Relaxed structures: P63/mmc Mg(10-11) on P63/mcm Ti5Si3(10-10)

4 cells of Mg(10-11) on 2 of Ti5Si3(10-10), with [01-1-1] along [1-210]; the film is strained by +4.3% and −1.8% in the plane and −0.7% along its normal. The learned potential PET-MAD placed the film on the substrate, for up to three pairs of terminations. DFT then relaxed up to 6 Å on each side of the interface, with the rest of the substrate held and the rest of the film rigid, and the same atoms of each slab alone.

The interface (Mg40Si24Ti40), relaxed in r2SCAN+rVV10:
104
Lattice="0 7.44 0 -10.207 0 0 0 0 38.4" pbc="T T F"
Si -8.942 2.916 7.683
Si -3.839 2.916 7.683
Si -6.37 4.53 7.684
Si -1.266 4.53 7.684
Ti -6.388 1.917 7.787
Ti -1.284 1.917 7.787
Ti -8.926 5.529 7.786
Ti -3.823 5.529 7.786
Ti -8.932 0.944 9.266
Ti -3.829 0.944 9.266
Ti -6.378 6.496 9.266
Ti -1.275 6.496 9.266
Ti -7.655 3.721 9.827
Ti -5.104 3.72 9.835
Ti -2.551 3.721 9.827
Ti 0 3.72 9.835
Si -6.381 1.449 10.216
Si -1.277 1.449 10.216
Si -8.931 5.991 10.216
Si -3.827 5.991 10.216
Si -8.929 2.254 11.592
Si -3.825 2.254 11.592
Si -6.379 5.185 11.593
Si -1.275 5.185 11.593
Ti -7.655 0 11.983
Ti -5.104 0 11.984
Ti -2.551 0 11.983
Ti 0 0 11.984
Ti -6.379 2.79 12.501
Ti -1.276 2.79 12.501
Ti -8.931 4.65 12.501
Ti -3.828 4.65 12.501
Si -6.377 0.801 14.114
Si -1.28 0.804 14.119
Ti -8.93 1.864 14.112
Ti -3.828 1.866 14.118
Ti -6.381 5.572 14.121
Ti -1.278 5.578 14.108
Si -8.934 6.638 14.114
Si -3.829 6.637 14.119
Ti -6.382 2.792 15.694
Ti -1.279 2.784 15.709
Ti -8.934 4.649 15.69
Ti -3.83 4.655 15.711
Ti -7.657 0.001 16.262
Ti -2.557 0 16.282
Ti -0.004 0.004 16.275
Ti -5.107 7.436 16.276
Si -8.918 2.293 16.613
Si -3.845 2.29 16.627
Si -6.396 5.15 16.637
Si -1.265 5.148 16.599
Si -6.394 1.465 18.018
Si -8.914 5.974 18.024
Si -1.287 1.465 18.079
Si -3.849 5.976 18.062
Ti -10.197 3.718 18.445
Ti -2.539 3.743 18.42
Ti -7.676 3.711 18.506
Ti -5.122 3.712 18.48
Ti -8.947 0.984 18.786
Ti -3.839 0.983 18.818
Ti -1.282 6.449 18.77
Ti -6.384 6.46 18.828
Mg -6.333 1.31 20.719
Mg -8.856 6.274 20.74
Mg -3.893 6.187 20.816
Mg -1.345 1.055 20.865
Mg -3.738 3.012 21.058
Mg -1.194 4.656 21.068
Mg -9.016 2.755 21.214
Mg -6.444 4.434 21.21
Mg -3.927 1.035 23.238
Mg -6.501 6.747 23.184
Mg -1.388 2.909 23.387
Mg -9.025 4.858 23.389
Mg -9.423 0.578 23.514
Mg -6.843 2.436 23.62
Mg -4.32 4.379 23.643
Mg -1.771 6.196 23.609
Mg -1.723 1.049 25.701
Mg -9.378 2.909 25.701
Mg -6.827 4.769 25.701
Mg -4.275 6.629 25.701
Mg -7.318 0.434 26.096
Mg -4.766 2.294 26.096
Mg -2.214 4.154 26.096
Mg -9.87 6.014 26.096
Mg -9.819 0.933 28.096
Mg -7.267 2.793 28.096
Mg -4.715 4.653 28.096
Mg -2.164 6.513 28.096
Mg -5.193 0.336 28.505
Mg -2.641 2.196 28.505
Mg -0.089 4.056 28.505
Mg -7.744 5.916 28.505
Mg -7.738 0.818 30.543
Mg -5.186 2.678 30.543
Mg -2.634 4.538 30.543
Mg -0.082 6.398 30.543
Mg -3.013 0.24 30.872
Mg -0.461 2.1 30.872
Mg -8.117 3.96 30.872
Mg -5.565 5.82 30.872

The strained slab of P63/mmc Mg(10-11) alone (Mg40), relaxed in r2SCAN+rVV10:
40
Lattice="0 7.44 0 -10.207 0 0 0 0 23.04" pbc="T T F"
Mg -6.073 1.26 6.566
Mg -3.522 3.121 6.567
Mg -0.97 4.98 6.566
Mg -8.626 6.84 6.566
Mg -1.353 0.673 6.898
Mg -9.008 2.531 6.897
Mg -6.455 4.391 6.898
Mg -3.904 6.252 6.898
Mg -3.886 1.159 8.892
Mg -1.334 3.019 8.893
Mg -8.989 4.878 8.892
Mg -6.438 6.739 8.892
Mg -9.455 0.562 9.317
Mg -6.903 2.422 9.317
Mg -4.352 4.283 9.318
Mg -1.8 6.142 9.317
Mg -1.753 1.065 11.328
Mg -9.409 2.925 11.328
Mg -6.857 4.785 11.328
Mg -4.305 6.645 11.328
Mg -7.348 0.449 11.723
Mg -4.796 2.309 11.723
Mg -2.245 4.169 11.723
Mg -9.9 6.029 11.723
Mg -9.849 0.949 13.723
Mg -7.297 2.809 13.723
Mg -4.746 4.669 13.723
Mg -2.194 6.529 13.723
Mg -5.223 0.352 14.132
Mg -2.671 2.212 14.132
Mg -0.119 4.072 14.132
Mg -7.774 5.932 14.132
Mg -7.768 0.834 16.17
Mg -5.216 2.694 16.17
Mg -2.664 4.554 16.17
Mg -0.112 6.414 16.17
Mg -3.043 0.256 16.5
Mg -0.492 2.116 16.5
Mg -8.147 3.976 16.5
Mg -5.595 5.836 16.5

The interface (Mg40Si24Ti40), relaxed in r2SCAN+rVV10:
104
Lattice="0 7.44 0 -10.207 0 0 0 0 38.4" pbc="T T F"
Si -8.931 2.251 7.539
Si -3.827 2.251 7.539
Si -6.381 5.204 7.538
Si -1.277 5.204 7.538
Ti -7.657 0.009 7.91
Ti -5.103 0.006 7.907
Ti -2.553 0.009 7.91
Ti 0 0.006 7.907
Ti -6.374 2.777 8.397
Ti -1.27 2.777 8.397
Ti -8.929 4.681 8.381
Ti -3.825 4.681 8.381
Si -6.377 0.818 10.041
Si -1.274 0.818 10.041
Si -8.933 6.625 10.04
Si -3.829 6.625 10.04
Ti -8.93 1.898 10.076
Ti -3.826 1.898 10.076
Ti -6.382 5.544 10.077
Ti -1.278 5.544 10.077
Ti -6.381 2.793 11.656
Ti -1.277 2.793 11.656
Ti -8.933 4.647 11.654
Ti -3.83 4.647 11.654
Ti -7.655 0.001 12.183
Ti -5.103 0 12.184
Ti -2.552 0.001 12.183
Ti 0.001 0 12.184
Si -8.931 2.261 12.565
Si -3.828 2.261 12.565
Si -6.379 5.179 12.565
Si -1.276 5.179 12.565
Si -6.379 1.459 13.954
Si -1.276 1.459 13.954
Si -8.931 5.981 13.954
Si -3.828 5.981 13.954
Ti -10.204 3.719 14.328
Ti -7.654 3.721 14.336
Ti -5.108 3.722 14.338
Ti -2.555 3.719 14.326
Ti -8.932 0.935 14.88
Ti -3.823 0.929 14.888
Ti -6.384 6.511 14.892
Ti -1.276 6.507 14.874
Ti -6.37 1.851 16.481
Ti -1.282 1.85 16.474
Si -8.932 2.958 16.495
Si -3.818 2.955 16.481
Si -6.399 4.49 16.503
Si -1.272 4.479 16.473
Ti -8.929 5.592 16.493
Ti -3.835 5.596 16.473
Ti -1.275 6.551 17.846
Ti -8.922 0.864 17.869
Ti -3.836 0.937 17.945
Ti -6.388 6.531 17.961
Ti -5.077 3.735 18.63
Ti -2.539 3.735 18.639
Ti -7.684 3.727 18.688
Ti -0.042 3.695 18.661
Si -6.395 1.426 19.017
Si -1.266 1.383 18.978
Si -8.961 6.017 19.047
Si -3.8 6.057 18.97
Mg -8.887 1.24 20.717
Mg -1.212 6.492 20.716
Mg -4.205 0.706 20.917
Mg -6.686 6.097 20.897
Mg -6.313 2.995 21.241
Mg -3.797 4.752 21.239
Mg -1.575 2.534 21.359
Mg -9.194 4.345 21.384
Mg -6.647 0.937 23.317
Mg -9.217 6.689 23.273
Mg -4.094 2.79 23.417
Mg -1.516 4.793 23.395
Mg -2.002 0.429 23.587
Mg -9.618 2.297 23.697
Mg -4.582 6.097 23.715
Mg -7.113 4.265 23.767
Mg -4.507 0.945 25.765
Mg -1.955 2.805 25.765
Mg -9.611 4.665 25.765
Mg -7.059 6.525 25.765
Mg -10.102 0.329 26.16
Mg -7.55 2.189 26.16
Mg -4.999 4.049 26.16
Mg -2.447 5.909 26.16
Mg -2.396 0.828 28.161
Mg -10.051 2.688 28.161
Mg -7.5 4.548 28.161
Mg -4.948 6.408 28.161
Mg -7.977 0.231 28.57
Mg -5.425 2.091 28.57
Mg -2.873 3.951 28.57
Mg -0.321 5.811 28.57
Mg -0.315 0.713 30.608
Mg -7.97 2.573 30.608
Mg -5.418 4.433 30.608
Mg -2.866 6.293 30.608
Mg -5.797 0.135 30.937
Mg -3.246 1.995 30.937
Mg -0.694 3.855 30.937
Mg -8.349 5.715 30.937

The interface (Mg40Si24Ti40), relaxed in r2SCAN+rVV10:
104
Lattice="0 7.44 0 -10.207 0 0 0 0 36" pbc="T T F"
Ti -8.931 1.011 6.554
Ti -3.827 1.011 6.554
Ti -6.381 6.434 6.554
Ti -1.278 6.434 6.554
Ti -10.205 3.72 6.982
Ti -7.658 3.722 6.979
Ti -5.101 3.72 6.982
Ti -2.555 3.722 6.979
Si -6.378 1.453 7.198
Si -1.275 1.453 7.198
Si -8.932 5.988 7.203
Si -3.828 5.988 7.203
Si -8.929 2.285 8.745
Si -3.825 2.285 8.745
Si -6.378 5.155 8.743
Si -1.275 5.155 8.743
Ti -7.655 0 9.04
Ti -5.104 0.001 9.042
Ti -2.551 0 9.04
Ti 0 0.001 9.042
Ti -6.379 2.781 9.626
Ti -1.276 2.781 9.626
Ti -8.931 4.658 9.626
Ti -3.828 4.658 9.626
Si -6.379 0.802 11.212
Si -1.276 0.802 11.212
Ti -8.931 1.86 11.212
Ti -3.828 1.86 11.212
Ti -6.379 5.58 11.212
Ti -1.276 5.58 11.212
Si -8.931 6.638 11.212
Si -3.828 6.638 11.212
Ti -6.374 2.795 12.811
Ti -1.273 2.797 12.807
Ti -8.929 4.639 12.807
Ti -3.827 4.641 12.812
Ti -7.65 0.001 13.337
Ti -10.206 7.434 13.335
Ti -5.099 7.436 13.344
Ti -2.551 7.437 13.338
Si -8.932 2.247 13.742
Si -6.378 5.183 13.745
Si -1.279 5.182 13.749
Si -3.817 2.254 13.754
Si -6.373 1.452 15.094
Si -1.272 1.453 15.078
Si -8.923 5.981 15.08
Si -3.816 5.976 15.099
Ti -10.202 3.713 15.506
Ti -7.654 3.712 15.498
Ti -5.099 3.72 15.521
Ti -2.543 3.721 15.547
Ti -8.923 0.937 16.077
Ti -3.823 0.921 16.075
Ti -6.371 6.499 16.071
Ti -1.26 6.501 16.067
Ti -1.281 1.781 17.528
Ti -8.893 5.668 17.538
Ti -6.356 1.77 17.562
Ti -3.844 5.623 17.565
Si -3.852 2.935 17.677
Si -8.943 3.004 17.664
Si -6.453 4.44 17.654
Si -1.153 4.454 17.696
Mg -8.688 0.86 19.276
Mg -1.042 6.651 19.326
Mg -3.696 0.81 19.394
Mg -6.297 6.469 19.371
Mg -2.709 4.224 19.797
Mg -5.448 3.434 19.891
Mg -8.487 4.052 20.053
Mg -0.87 2.192 20.35
Mg -6.13 1.044 21.739
Mg -8.584 6.512 21.86
Mg -4.053 5.948 21.974
Mg -3.473 2.664 22.137
Mg -0.866 4.643 22.093
Mg -9.005 2.13 22.441
Mg -1.435 0.182 22.453
Mg -6.555 4.094 22.506
Mg -3.907 0.782 24.415
Mg -1.356 2.642 24.415
Mg -9.011 4.502 24.415
Mg -6.459 6.362 24.415
Mg -9.502 0.166 24.809
Mg -6.951 2.026 24.809
Mg -4.399 3.886 24.809
Mg -1.847 5.746 24.809
Mg -1.796 0.666 26.81
Mg -9.452 2.526 26.81
Mg -6.9 4.386 26.81
Mg -4.348 6.246 26.81
Mg -7.377 0.069 27.219
Mg -4.825 1.929 27.219
Mg -2.273 3.789 27.219
Mg -9.929 5.649 27.219
Mg -9.922 0.551 29.257
Mg -7.37 2.411 29.257
Mg -4.818 4.271 29.257
Mg -2.267 6.131 29.257
Mg -2.646 1.833 29.586
Mg -0.094 3.693 29.586
Mg -7.749 5.553 29.586
Mg -5.197 7.413 29.586
